Relaxed structures: Zn0.375Cd0.625S0.0625Se0.9375/In0.1875Al0.8125As0.5Sb0.5 on ZnS0.25Te0.75(110)

Each layer is strained to the substrate's lattice, and an alloy is one quasirandom cell.

Bulk In0.1875Al0.8125As0.5Sb0.5, strained in its (110) plane (13 Al, 8 As, 3 In and 8 Sb atoms), relaxed in r2SCAN+rVV10:
32
Lattice="8.3552 0 0 0 11.816 0 0 0 8.5391" pbc="T T T"
Al 4.186 5.877 1.035
Sb 2.16 10.371 1.018
In 8.253 0.128 1.062
Sb 2.111 4.279 1.1
Sb 6.231 4.255 1.077
As 6.213 10.306 1.114
Al 4.317 0.034 1.192
In 8.33 6.03 1.167
Al 2.112 2.742 3.247
Sb 4.291 7.323 3.23
Al 6.323 8.993 3.245
As 4.223 1.403 3.261
As 8.331 1.481 3.335
Al 6.263 2.845 3.333
As 8.199 7.445 3.348
In 2.008 8.87 3.346
Al 8.219 5.901 5.244
Al 8.328 0.026 5.335
Sb 2.063 4.402 5.3
As 6.303 4.353 5.3
Al 4.316 5.776 5.342
As 6.281 10.411 5.311
Al 4.202 11.76 5.251
As 2.072 10.512 5.383
As 8.308 1.485 7.33
Al 6.362 2.952 7.319
Al 2.118 8.998 7.305
Sb 4.219 1.419 7.448
Al 1.984 2.848 7.43
Sb 4.215 7.408 7.413
Sb 8.321 7.51 7.354
Al 6.239 9.099 7.453

A superlattice of the two layers (26 Al, 16 As, 20 Cd, 6 In, 2 S, 16 Sb, 30 Se and 12 Zn atoms), relaxed in r2SCAN:
128
Lattice="8.3552 0 0 0 11.816 0 0 0 33.8604" pbc="T T T"
Zn 4.184 0.063 0.948
Zn 8.346 0.144 0.897
Cd 4.171 5.803 0.922
Se 2.065 10.5 0.927
Se 6.289 10.502 0.879
Se 6.391 4.279 1.036
Zn 8.352 5.822 0.951
Se 1.957 4.264 1.051
Cd 6.312 8.798 2.919
Se 4.19 1.47 2.977
Zn 2.052 2.739 3.02
Se 8.346 7.144 3
Cd 2.041 8.781 2.959
Se 8.341 1.358 3.076
Zn 6.302 2.798 3.065
Se 4.185 7.281 3.11
Se 2.093 4.127 5.036
S 6.271 4.116 5.01
Se 1.97 10.294 5.112
Se 6.384 10.284 5.102
Cd 4.179 11.738 5.13
Zn 8.352 11.732 5.106
Cd 4.243 5.652 5.161
Cd 8.301 5.656 5.168
Se 8.337 1.147 7.241
Cd 6.312 2.816 7.21
Cd 2.042 2.763 7.292
Se 4.188 7.219 7.285
Cd 2.044 8.769 7.276
Cd 6.311 8.795 7.297
Se 4.194 1.278 7.386
Se 8.344 7.089 7.395
Cd 4.186 5.704 9.45
Zn 8.35 5.69 9.42
Se 2.092 10.431 9.35
Se 6.267 10.418 9.395
Zn 4.187 11.765 9.43
Zn 8.349 11.755 9.397
Se 1.976 4.242 9.475
Se 6.383 4.229 9.454
Se 4.188 1.456 11.382
Zn 2.052 2.735 11.418
Se 8.352 7.141 11.375
Cd 2.046 8.783 11.4
Se 8.345 1.332 11.459
Zn 6.305 2.779 11.451
Cd 6.317 8.798 11.472
Se 4.187 7.277 11.552
Se 2.099 4.096 13.45
S 6.272 4.103 13.385
Cd 8.306 5.626 13.546
Se 1.981 10.304 13.535
Zn 8.35 11.719 13.506
Cd 4.243 5.611 13.585
Se 6.378 10.286 13.638
Cd 4.185 11.733 13.552
Se 8.331 1.238 15.576
Cd 6.301 2.905 15.627
Se 4.226 7.188 15.747
Se 8.295 7.242 15.672
Cd 2.076 8.799 15.714
Cd 2.08 2.805 15.756
Se 4.239 1.237 15.882
Cd 6.266 8.955 15.949
Al 4.201 5.99 17.852
Sb 2.183 10.417 17.909
Al 4.292 0.117 18.049
In 8.271 0.118 18.02
Sb 6.195 4.34 17.951
Sb 2.153 4.403 17.959
In 8.322 6.048 18.049
As 6.181 10.413 18.106
As 4.21 1.528 20.096
Al 2.118 2.891 20.115
Sb 4.295 7.446 20.051
As 8.336 1.629 20.189
Al 6.248 2.973 20.212
As 8.197 7.576 20.168
Al 6.312 9.124 20.192
In 2.018 8.991 20.266
Al 4.196 0.079 22.1
Al 8.214 6.031 22.075
Al 8.332 0.172 22.201
Sb 2.056 4.534 22.175
As 6.301 4.479 22.177
Al 4.313 5.899 22.167
As 6.282 10.559 22.215
As 2.069 10.649 22.279
As 8.307 1.626 24.197
Al 6.359 3.087 24.204
Sb 4.214 7.544 24.234
Sb 8.316 7.639 24.189
Al 2.112 9.129 24.192
Sb 4.213 1.561 24.289
Al 1.98 2.987 24.304
Al 6.238 9.231 24.325
Al 4.187 6.014 26.394
Sb 2.156 10.498 26.445
In 8.255 0.268 26.466
Sb 2.118 4.417 26.509
Sb 6.229 4.393 26.499
In 8.336 6.161 26.545
As 6.209 10.453 26.498
Al 4.308 0.172 26.563
As 4.224 1.539 28.627
Sb 4.3 7.446 28.59
Al 6.321 9.133 28.605
As 8.33 1.645 28.724
Al 2.12 2.887 28.662
As 8.195 7.585 28.719
Al 6.254 2.999 28.771
In 2.019 8.99 28.776
Al 4.197 0.09 30.616
Al 8.221 6.06 30.623
As 6.3 10.563 30.642
Al 8.336 0.194 30.716
Sb 2.053 4.553 30.715
Al 4.31 5.93 30.725
As 6.307 4.495 30.765
As 2.058 10.652 30.803
Sb 4.188 7.622 32.736
Al 2.058 9.15 32.739
Al 6.299 9.157 32.688
Sb 4.189 1.606 32.763
As 8.323 1.556 32.778
Al 1.948 2.981 32.835
Al 6.387 3.048 32.778
Sb 8.344 7.516 32.827
